Relaxed structures: Fm-3m LiCl(100) on Fm-3m KBr(100)

8 cells of LiCl(100) on 5 of KBr(100), with [010] along [01-3]; the film is strained by +1.8% and +1.8% in the plane and −1.0% along its normal. The learned potential PET-MAD placed the film on the substrate, for up to three pairs of terminations. DFT then relaxed up to 6 Å on each side of the interface, with the rest of the substrate held and the rest of the film rigid, and the same atoms of each slab alone.

The interface (30 Br, 64 Cl, 30 K and 64 Li atoms), relaxed in r2SCAN+rVV10:
188
Lattice="4.6282 9.2563 0 -9.2563 4.6282 0 0 0 50.4" pbc="T T F"
K -2.313 2.314 6.568
Br -4.628 4.626 6.551
Br 0 4.626 6.551
K -6.941 6.942 6.568
K -2.313 6.942 6.568
K 2.315 6.942 6.568
Br -4.628 9.254 6.551
Br 0 9.254 6.551
Br 4.628 9.254 6.551
K -2.313 11.57 6.568
Br -2.319 2.313 9.833
K -9.245 4.636 9.822
K -4.617 4.636 9.822
K 0.012 4.636 9.822
Br -6.947 6.941 9.833
Br -2.319 6.941 9.833
Br 2.31 6.941 9.833
K -4.617 9.264 9.822
K 0.012 9.264 9.822
Br -2.319 11.569 9.833
Br 0 0 13.103
K -2.314 2.314 13.103
Br -4.628 4.628 13.103
Br 0 4.628 13.103
K -6.942 6.942 13.103
K -2.314 6.942 13.103
K 2.314 6.942 13.103
Br -4.628 9.256 13.103
Br 0 9.256 13.103
K -2.314 11.57 13.103
K 0 0 16.375
Br -2.314 2.314 16.375
K -4.628 4.628 16.375
K 0 4.628 16.375
Br -6.942 6.942 16.375
Br -2.314 6.942 16.375
Br 2.314 6.942 16.375
K -4.628 9.256 16.375
K 0 9.256 16.375
Br -2.314 11.57 16.375
Br -0.003 4.635 19.647
K -2.311 6.949 19.64
K -6.933 6.954 19.634
K 2.329 6.95 19.628
Br -4.619 9.262 19.633
K -2.304 11.57 19.631
K -2.304 2.319 19.704
Br -9.245 4.646 19.654
Br -4.617 4.623 19.651
Br 0.02 9.262 19.659
Br 2.383 7.016 22.845
K -4.67 4.621 22.922
K -9.174 4.651 22.929
K 0.005 4.704 22.912
Br -2.37 6.885 22.878
Br -6.987 7.014 22.862
K 0.031 9.208 22.942
K -4.62 9.267 22.889
Br -2.232 11.517 22.852
Br -2.28 2.331 23.115
Li -2.228 2.357 25.789
Cl 0.163 1.185 26.077
Cl -4.595 3.566 26.067
Cl -0.999 4.753 26.063
Cl 1.245 9.251 26.081
Cl -5.559 7.022 26.234
Cl -2.195 8.289 26.239
Li 1.397 3.418 26.299
Cl 2.445 5.744 26.257
Li -3.223 6.009 26.269
Li 3.464 8.034 26.339
Li -1.202 10.615 26.316
Cl -3.475 11.639 26.263
Li -6.839 4.706 26.354
Li 0.146 6.994 26.353
Li -4.505 9.326 26.516
Cl -2.202 2.385 28.633
Li -4.461 3.542 28.65
Li 0.061 1.23 28.655
Cl 1.254 3.502 28.724
Li -1.046 4.646 28.65
Cl -6.826 4.699 28.74
Cl -3.319 5.838 28.711
Li 2.4 5.818 28.734
Li -5.638 6.978 28.722
Cl 0.116 7.008 28.739
Li -2.162 8.192 28.726
Cl 3.549 8.185 28.741
Li 1.271 9.378 28.656
Cl -1.026 10.518 28.731
Li -3.385 11.672 28.737
Cl -4.51 9.319 28.829
Cl 0.113 1.224 31.24
Li -2.201 2.381 31.24
Cl -4.515 3.538 31.24
Li 1.271 3.538 31.24
Li -6.829 4.695 31.24
Cl -1.044 4.695 31.24
Li -3.358 5.852 31.24
Cl 2.428 5.852 31.24
Cl -5.672 7.009 31.24
Li 0.114 7.009 31.24
Cl -2.201 8.166 31.24
Li 3.585 8.166 31.24
Li -4.515 9.323 31.24
Cl 1.271 9.323 31.24
Li -1.043 10.48 31.24
Cl -3.358 11.637 31.24
Li 0.113 1.224 33.758
Cl -2.201 2.381 33.758
Li -4.515 3.538 33.758
Cl 1.271 3.538 33.758
Cl -6.829 4.695 33.758
Li -1.044 4.695 33.758
Cl -3.358 5.852 33.758
Li 2.428 5.852 33.758
Li -5.672 7.009 33.758
Cl 0.114 7.009 33.758
Li -2.201 8.166 33.758
Cl 3.585 8.166 33.758
Cl -4.515 9.323 33.758
Li 1.271 9.323 33.758
Cl -1.043 10.48 33.758
Li -3.358 11.637 33.758
Cl 0.113 1.224 36.274
Li -2.201 2.381 36.274
Cl -4.515 3.538 36.274
Li 1.271 3.538 36.274
Li -6.829 4.695 36.274
Cl -1.044 4.695 36.274
Li -3.358 5.852 36.274
Cl 2.428 5.852 36.274
Cl -5.672 7.009 36.274
Li 0.114 7.009 36.274
Cl -2.201 8.166 36.274
Li 3.585 8.166 36.274
Li -4.515 9.323 36.274
Cl 1.271 9.323 36.274
Li -1.043 10.48 36.274
Cl -3.358 11.637 36.274
Li 0.113 1.224 38.791
Cl -2.201 2.381 38.791
Li -4.515 3.538 38.791
Cl 1.271 3.538 38.791
Cl -6.829 4.695 38.791
Li -1.044 4.695 38.791
Cl -3.358 5.852 38.791
Li 2.428 5.852 38.791
Li -5.672 7.009 38.791
Cl 0.114 7.009 38.791
Li -2.201 8.166 38.791
Cl 3.585 8.166 38.791
Cl -4.515 9.323 38.791
Li 1.271 9.323 38.791
Cl -1.043 10.48 38.791
Li -3.358 11.637 38.791
Cl 0.112 1.221 41.28
Li -2.189 2.387 41.343
Cl -4.516 3.535 41.28
Li 1.282 3.544 41.343
Li -6.817 4.701 41.343
Cl -1.045 4.692 41.28
Cl 2.426 5.849 41.28
Li -3.346 5.858 41.343
Cl -5.673 7.006 41.28
Li 0.126 7.015 41.343
Cl -2.202 8.163 41.28
Li 3.597 8.172 41.343
Li -4.503 9.329 41.343
Cl 1.269 9.32 41.28
Li -1.032 10.486 41.343
Cl -3.359 11.634 41.28
Li 0.118 1.225 43.686
Li -4.51 3.539 43.686
Li -1.039 4.696 43.686
Li 2.432 5.853 43.686
Li -5.667 7.01 43.686
Li -2.196 8.167 43.686
Li 1.275 9.324 43.686
Li -3.353 11.639 43.686
Cl -2.198 2.378 43.86
Cl 1.273 3.535 43.86
Cl -6.826 4.692 43.86
Cl -3.355 5.849 43.86
Cl 0.116 7.007 43.86
Cl 3.587 8.164 43.86
Cl -4.512 9.321 43.86
Cl -1.041 10.478 43.86

The strained slab of Fm-3m LiCl(100) alone (64 Cl and 64 Li atoms), relaxed in r2SCAN+rVV10:
128
Lattice="4.6282 9.2563 0 -9.2563 4.6282 0 0 0 30.72" pbc="T T F"
Cl 0.114 1.22 6.52
Cl -4.51 3.536 6.519
Cl -1.04 4.697 6.519
Cl 2.433 5.851 6.52
Cl -5.675 7.006 6.514
Cl -2.202 8.166 6.519
Cl 1.271 9.319 6.523
Cl -3.354 11.635 6.519
Li -2.211 2.381 6.704
Li 1.262 3.534 6.696
Li -6.827 4.699 6.7
Li -3.35 5.853 6.698
Li 0.12 7.012 6.696
Li 3.588 8.168 6.704
Li -4.51 9.329 6.697
Li -1.05 10.482 6.703
Li 0.119 1.227 9.026
Li -4.51 3.54 9.027
Li -1.025 4.715 9.025
Li 2.429 5.854 9.025
Li -5.668 7.016 9.009
Li -2.199 8.163 9.028
Li 1.274 9.333 9.029
Li -3.359 11.643 9.03
Cl -2.195 2.383 9.097
Cl 1.275 3.536 9.096
Cl -6.825 4.694 9.096
Cl -3.353 5.854 9.095
Cl 0.114 7.001 9.095
Cl 3.589 8.166 9.098
Cl -4.514 9.323 9.096
Cl -1.038 10.477 9.098
Cl 0.116 1.225 11.587
Li -2.198 2.382 11.587
Cl -4.512 3.539 11.587
Li 1.273 3.539 11.587
Li -6.826 4.696 11.587
Cl -1.041 4.696 11.587
Li -3.355 5.853 11.587
Cl 2.43 5.853 11.587
Cl -5.669 7.01 11.587
Li 0.116 7.01 11.587
Cl -2.198 8.167 11.587
Li 3.587 8.167 11.587
Li -4.512 9.324 11.587
Cl 1.273 9.324 11.587
Li -1.041 10.481 11.587
Cl -3.355 11.639 11.587
Li 0.116 1.225 14.104
Cl -2.198 2.382 14.104
Li -4.512 3.539 14.104
Cl 1.273 3.539 14.104
Cl -6.826 4.696 14.104
Li -1.041 4.696 14.104
Cl -3.355 5.853 14.104
Li 2.43 5.853 14.104
Li -5.669 7.01 14.104
Cl 0.116 7.01 14.104
Li -2.198 8.167 14.104
Cl 3.587 8.167 14.104
Cl -4.512 9.324 14.104
Li 1.273 9.324 14.104
Cl -1.041 10.481 14.104
Li -3.355 11.639 14.104
Cl 0.116 1.225 16.621
Li -2.198 2.382 16.621
Cl -4.512 3.539 16.621
Li 1.273 3.539 16.621
Li -6.826 4.696 16.621
Cl -1.041 4.696 16.621
Li -3.355 5.853 16.621
Cl 2.43 5.853 16.621
Cl -5.669 7.01 16.621
Li 0.116 7.01 16.621
Cl -2.198 8.167 16.621
Li 3.587 8.167 16.621
Li -4.512 9.324 16.621
Cl 1.273 9.324 16.621
Li -1.041 10.481 16.621
Cl -3.355 11.639 16.621
Li 0.116 1.225 19.138
Cl -2.198 2.382 19.138
Li -4.512 3.539 19.138
Cl 1.273 3.539 19.138
Cl -6.826 4.696 19.138
Li -1.041 4.696 19.138
Cl -3.355 5.853 19.138
Li 2.43 5.853 19.138
Li -5.669 7.01 19.138
Cl 0.116 7.01 19.138
Li -2.198 8.167 19.138
Cl 3.587 8.167 19.138
Cl -4.512 9.324 19.138
Li 1.273 9.324 19.138
Cl -1.041 10.481 19.138
Li -3.355 11.639 19.138
Cl 0.115 1.222 21.626
Cl -4.513 3.537 21.626
Cl -1.042 4.694 21.626
Cl 2.429 5.851 21.626
Cl -5.67 7.008 21.626
Cl -2.199 8.165 21.626
Cl 1.272 9.322 21.626
Cl -3.356 11.636 21.626
Li -2.186 2.388 21.69
Li 1.285 3.545 21.69
Li -6.814 4.702 21.69
Li -3.343 5.859 21.69
Li 0.128 7.016 21.69
Li 3.599 8.173 21.69
Li -4.5 9.33 21.69
Li -1.029 10.487 21.69
Li 0.12 1.227 24.032
Li -4.508 3.541 24.032
Li -1.037 4.698 24.032
Li 2.435 5.855 24.032
Li -5.665 7.012 24.032
Li -2.194 8.169 24.032
Li 1.277 9.326 24.032
Li -3.351 11.64 24.032
Cl -2.196 2.38 24.206
Cl 1.276 3.537 24.206
Cl -6.824 4.694 24.206
Cl -3.353 5.851 24.206
Cl 0.118 7.008 24.206
Cl 3.589 8.165 24.206
Cl -4.51 9.322 24.206
Cl -1.039 10.479 24.206
